Relaxed point defects in Ni2SiAs (Pbca)

Each is one defect in a periodic cell, named by the atoms that it adds and removes. Nearby atoms may have rearranged, and its site needn't be the most stable one. Unless it was free, the lattice is the bulk crystal's, which may come from another functional.

One interstitial C atom (As16CNi32Si16), relaxed in r2SCAN with the lattice free:
65
Lattice="-5.0646 -0.0695 5.989 10.1346 0.0199 0.0045 -25.3101 13.9444 -0.1506" pbc="T T T"
As -3.458 2.571 0.349
As 1.54 2.711 0.301
Si -9.238 6.176 0.331
Si -4.152 6.176 0.348
As -9.189 9.497 0.326
As -14.251 9.507 0.35
Si -18.626 13.101 0.359
Si -23.68 13.179 0.411
Ni 0 0.796 1.149
Ni 5.166 0.826 1.137
Ni -7.666 4.735 1.056
Ni -2.603 4.68 1.075
Ni -12.706 7.721 1.109
Ni -7.64 7.714 1.11
Ni -20.151 11.563 1.115
Ni -15.09 11.635 1.097
Ni 2.557 1.152 1.587
Ni -5.13 4.608 1.714
Ni -0.054 4.583 1.694
Ni -15.246 7.774 1.73
Ni -10.182 7.788 1.731
Ni -17.621 11.551 1.743
Ni -2.467 0.842 1.757
Ni -12.587 11.547 1.803
C -22.777 13.406 2.33
Si -16.123 13.169 2.45
As -5.934 2.543 2.541
As -0.886 2.517 2.538
Si -11.698 6.123 2.481
Si -6.642 6.151 2.508
As -16.835 9.431 2.536
As -11.741 9.457 2.523
Si -20.966 13.163 2.462
As -8.505 4.434 3.297
As -3.414 4.471 3.289
Si -13.59 7.738 3.324
As -14.373 11.302 3.343
As -19.299 11.354 3.345
Si 1.133 0.648 3.371
Si -4.056 0.799 3.426
Si -8.545 7.754 3.351
Ni -7.668 2.359 4.12
Ni -2.583 2.406 4.118
Ni -10.07 6.087 4.103
Ni -4.996 6.122 4.105
Ni -15.131 9.228 4.11
Ni -20.181 9.287 4.119
Ni -17.743 13.049 4.126
Ni -22.84 12.816 4.193
Ni -0.025 2.226 4.728
Ni -12.598 6.186 4.719
Ni -7.551 6.169 4.727
Ni -25.361 13.14 4.686
Ni -20.262 13.16 4.696
Ni -5.184 2.243 4.764
Ni -17.644 9.21 4.763
Ni -12.567 9.196 4.755
Si 3.399 0.74 5.495
Si -1.61 0.805 5.475
As -11.051 4.345 5.478
As -6.022 4.382 5.465
Si -16.111 7.7 5.496
Si -11.008 7.72 5.493
As -21.808 11.252 5.538
As -16.763 11.335 5.522
